Relaxed point defects in KF4U2S2 (I4/mmm)

Each is one defect in a periodic cell, named by the atoms that it adds and removes. Nearby atoms may have rearranged, and its site needn't be the most stable one. Unless it was free, the lattice is the bulk crystal's, which may come from another functional.

One interstitial He atom (F28HeK7S14U14, net moment 35 μB), relaxed in r2SCAN with the lattice free:
64
Lattice="-3.8794 -7.8472 0 -5.8191 1.9618 10.3161 0 0 -20.6322" pbc="T T T"
F -3.888 -5.878 -18.865
F -1.939 -3.909 -18.84
U -1.939 -1.954 -17.438
S -3.878 -7.84 -16.455
S -3.879 -3.916 -16.456
S -5.817 -5.878 -14.541
S -1.938 -1.954 -14.54
U -3.878 -7.84 -13.558
U -3.877 -3.915 -13.559
U -3.878 0.008 -13.559
F -7.757 -5.884 -12.157
F -3.876 -5.88 -12.153
F -3.877 -1.95 -12.152
F -5.808 -3.916 -12.133
F -1.94 -3.915 -12.127
F -1.935 0.007 -12.127
K -5.807 -5.887 -10.341
He -7.758 -3.916 -10.341
K -1.937 -1.955 -10.341
K -5.807 -1.946 -10.341
F -1.94 -3.915 -8.555
F -5.818 0.008 -8.554
F -1.935 0.007 -8.555
F -7.757 -5.884 -8.524
F -3.876 -5.88 -8.529
F -5.808 -3.916 -8.548
F -3.877 -1.95 -8.529
U -3.878 -7.84 -7.124
U -7.758 -3.916 -7.119
U -3.877 -3.915 -7.122
U -3.878 0.008 -7.122
S -5.817 -5.878 -6.14
S -5.818 -1.953 -6.139
S -1.938 -1.954 -6.141
S -3.878 -7.84 -4.226
S -7.758 -3.916 -4.225
S -3.879 -3.916 -4.225
S -3.879 0.008 -4.224
U -5.819 -5.878 -3.243
U -5.818 -1.954 -3.241
U -1.939 -1.954 -3.243
F -7.756 -5.879 -1.811
F -3.888 -5.878 -1.817
F -5.82 -3.914 -1.836
F -1.939 -3.909 -1.841
F -3.882 -1.954 -1.811
F -5.818 0.008 -1.835
F -1.94 0.003 -1.836
K -7.758 -3.916 -0.025
K -3.889 -3.907 -0.025
K -3.88 0.009 -0.025
K -0.01 -0.001 -0.025
F -7.756 -5.879 1.761
F -5.82 -3.914 1.787
F -3.882 -1.954 1.761
F -5.818 0.008 1.786
F -1.94 0.003 1.787
U -5.819 -5.878 3.194
U -5.818 -1.954 3.192
S -7.758 -3.916 4.176
S -3.879 0.008 4.175
S -5.818 -1.953 6.09
U -7.758 -3.916 7.07
F -5.818 0.008 8.505
